Relaxed surfaces of Zr4GeC2 (Cmcm)

Miller indices refer to the conventional cell with roughly a = 3.5 Å, b = 11.3 Å, c = 11.8 Å. A slab's termination, or an adsorbate's site, needn't be the most stable one. Unless it was free, the lattice is the bulk crystal's, which may come from another functional.

A (001) slab with GeZr beyond the crystal's formula (C4Ge3Zr9), relaxed in r2SCAN:
16
Lattice="3.4611 0 0 1.7305 5.6345 0 0 0 26.7522" pbc="T T F"
Ge 3.461 1.225 7.54
Zr 3.461 4.798 7.681
Zr 1.731 2.634 9.141
C 3.461 4.116 9.75
Zr 0 0.001 10.458
C 1.731 1.55 11.15
Zr 3.461 2.974 11.697
Zr 1.731 0.841 13.376
Ge 1.731 4.408 13.376
Zr 3.461 2.974 15.055
C 1.731 1.55 15.602
Zr 0 0.001 16.294
C 3.461 4.116 17.002
Zr 1.731 2.634 17.611
Zr 3.461 4.798 19.071
Ge 3.461 1.225 19.212

A (001) slab with C2Zr8 beyond the crystal's formula (C10Ge4Zr24), relaxed in r2SCAN:
38
Lattice="3.4611 0 0 0 11.269 0 0 0 32.6283" pbc="T T F"
Zr 0 6.153 7.892
Zr 1.731 8.557 9.133
Zr 0 3.303 9.179
C 0 7.206 9.75
Zr 1.731 5.668 10.559
Zr 0 11.213 10.666
C 1.731 9.795 11.096
C 0 4.123 11.198
Zr 1.731 2.694 11.65
Zr 0 8.304 11.694
Ge 0 1.211 13.364
Zr 0 4.813 13.367
Ge 1.731 6.893 13.392
Zr 1.731 10.425 13.392
Zr 1.731 2.664 15.014
Zr 0 8.297 15.078
C 0 4.096 15.589
C 1.731 9.731 15.624
Zr 0 0 16.314
Zr 1.731 5.634 16.314
C 1.731 1.538 17.004
C 0 7.173 17.04
Zr 0 2.972 17.55
Zr 1.731 8.605 17.615
Zr 1.731 0.844 19.237
Ge 1.731 4.376 19.236
Zr 0 6.456 19.262
Ge 0 10.058 19.264
Zr 0 2.965 20.934
Zr 1.731 8.575 20.979
C 0 7.146 21.43
C 1.731 1.474 21.532
Zr 0 0.056 21.962
Zr 1.731 5.601 22.069
C 0 4.063 22.879
Zr 0 7.966 23.449
Zr 1.731 2.712 23.495
Zr 0 5.116 24.736

A (001) slab with Zr2 beyond the crystal's formula (C8Ge4Zr18), relaxed in r2SCAN:
30
Lattice="3.4611 0 0 0 11.269 0 0 0 26.7522" pbc="T T F"
Zr 1.731 0.88 7.629
Ge 0 10.122 7.588
Zr 0 6.142 7.891
Zr 1.731 8.573 9.072
Zr 0 3.087 9.18
C 1.731 1.618 9.682
C 0 7.131 9.754
Zr 0 0.021 10.402
Zr 1.731 5.649 10.579
C 1.731 9.744 11.071
C 0 4.084 11.222
Zr 1.731 2.666 11.718
Zr 0 8.324 11.654
Ge 1.731 6.882 13.347
Zr 1.731 10.436 13.329
Ge 0 1.248 13.405
Zr 0 4.802 13.424
Zr 0 8.3 15.035
Zr 1.731 2.689 15.098
C 1.731 9.718 15.53
C 0 4.11 15.681
Zr 0 0.014 16.173
Zr 1.731 5.656 16.35
C 1.731 1.496 16.998
C 0 7.252 17.07
Zr 1.731 8.722 17.572
Zr 0 2.939 17.68
Zr 1.731 0.507 18.861
Zr 0 6.515 19.123
Ge 1.731 4.487 19.164
